Relaxed structures from a DFT study of Zr on Si's site next to a vacancy of O in SiO2 (P3221)

They can include metastable forms, forms that only their symmetry keeps from distorting, and reference structures, such as a clean host or a free molecule. Many lattices were held, and may come from another functional. Learned potentials proposed many of the starting structures, and made any amorphous part.

A supercell with the defect (95 O, 47 Si and 1 Zr atoms), relaxed in r2SCAN:
143
Lattice="-12.2981 4.2602 0 -2.4596 -12.7805 0 7.3788 4.2602 10.8321" pbc="T T T"
Si -6.065 -10.502 0.01
Si -8.512 -6.247 0.008
Si -3.659 -6.211 -0.001
Si -6.089 -1.995 -0.001
Si -1.173 -2.007 0.013
Zr -13.225 -6.091 0.107
O -7.05 -5.993 0.641
O -2.185 -6.013 0.633
O -4.624 -1.795 0.643
O -7.065 2.431 0.609
O -12.005 2.491 0.639
O -4.609 -10.256 0.662
O -9.574 -1.779 0.659
O -12.032 -2.584 1.14
O -4.618 -6.755 1.182
O -9.508 -6.732 1.177
O -7.094 -2.486 1.163
O -2.166 -2.514 1.187
O -9.543 1.75 1.16
O -4.599 1.758 1.175
O -2.2 -11.009 1.385
Si -11.029 -6.467 1.748
Si -1.19 -6.562 1.784
Si -6.082 -6.523 1.821
Si -8.551 -2.263 1.817
Si -3.637 -2.303 1.819
Si -11.002 1.99 1.803
Si -6.072 1.969 1.795
Si -3.706 -10.774 1.901
O -1.727 -7.975 2.384
O -11.487 -7.91 2.419
O -6.623 -7.915 2.428
O 0.767 -3.656 2.442
O -6.582 0.583 2.443
O -9.049 -3.654 2.454
O -4.156 -3.694 2.452
O -1.826 0.62 2.465
O -6.035 3.098 2.95
O -1.07 -5.467 2.969
O -10.903 -5.426 3.022
O -6.027 -5.43 3.012
O -3.604 -1.21 3.013
O -8.48 -1.142 2.983
O 1.361 -1.137 2.951
O -3.676 -9.644 3.062
Si -7.56 -8.537 3.591
Si -2.653 -8.521 3.61
Si -9.964 -4.276 3.636
Si -5.094 -4.272 3.639
Si -0.154 -4.296 3.609
Si -7.528 -0.002 3.617
Si -9.994 4.283 3.568
Si -2.688 -0.048 3.65
O -8.492 -7.401 4.248
O -3.511 -7.301 4.208
O -8.45 1.166 4.242
O 1.365 1.175 4.201
O -1.101 -3.16 4.257
O -10.87 -3.112 4.293
O -6.015 -3.106 4.267
O -3.625 1.069 4.335
O -4.145 3.62 4.74
O -1.705 -9.125 4.772
O -9.003 -4.875 4.791
O -4.169 -4.86 4.829
O 0.795 -4.885 4.777
O -6.591 -0.609 4.786
O -1.671 -0.645 4.755
O -9.104 3.669 4.768
Si -8.529 -6.283 5.413
Si 1.33 -6.251 5.45
Si -3.607 -6.247 5.427
Si -6.067 -1.988 5.436
Si -1.127 -2.017 5.403
Si -8.529 2.304 5.389
Si -3.639 2.257 5.43
Si 1.294 2.262 5.391
O -7.057 -6.095 6.044
O 0.342 -1.781 6.025
O -2.168 2.499 6.047
O -7.057 2.624 5.975
O -2.155 -5.996 6.078
O -4.6 -1.768 6.082
O -9.533 -1.711 6.137
O 2.744 2.503 6.055
O 0.289 1.723 6.541
O -4.597 -6.853 6.556
O 0.305 -6.765 6.591
O -7.067 -2.472 6.608
O -2.112 -2.48 6.597
O 2.806 -2.48 6.584
O -4.633 1.818 6.627
O -7.082 6.025 6.582
Si -6.058 -6.615 7.198
Si -1.152 -6.52 7.234
Si -3.585 -2.312 7.218
Si 1.334 -2.26 7.212
Si -1.163 1.965 7.195
Si 3.754 2.011 7.218
Si -6.126 2.07 7.172
Si -8.512 -2.232 7.282
O -6.76 0.686 7.695
O -4.052 -3.756 7.769
O -1.724 0.574 7.802
O -1.696 -7.905 7.858
O -9.03 -3.63 7.897
O 0.803 -3.643 7.857
O 3.238 0.633 7.878
O -4.151 4.799 7.854
O -5.962 -5.498 8.358
O -1.072 -5.406 8.403
O 1.375 -1.136 8.376
O -6.091 3.121 8.401
O -1.065 3.054 8.387
O 3.823 3.143 8.371
O 3.881 -5.407 8.486
O -3.548 -1.239 8.452
Si -5.002 -4.347 8.94
Si 2.304 -8.51 9.037
Si -0.136 -4.249 9.028
Si -2.603 -0.038 9.01
Si 2.282 0.025 9.031
Si -7.584 0.152 8.977
Si -5.109 4.236 9.032
Si -0.159 4.232 9.019
O -5.884 -3.14 9.529
O 3.713 -2.999 9.593
O 1.322 1.169 9.641
O 1.378 -7.354 9.672
O -1.069 -3.101 9.667
O -3.552 1.093 9.665
O -1.134 5.343 9.661
O -6.015 5.406 9.669
O -4.092 -4.922 10.146
O -6.516 -0.198 10.14
O 0.794 -4.857 10.203
O -1.638 -0.603 10.172
O 3.192 -0.543 10.245
O -4.187 3.593 10.194
O 5.672 3.636 10.214
O 0.791 3.661 10.196
Si -3.64 2.216 10.829
Si -1.155 6.474 10.819
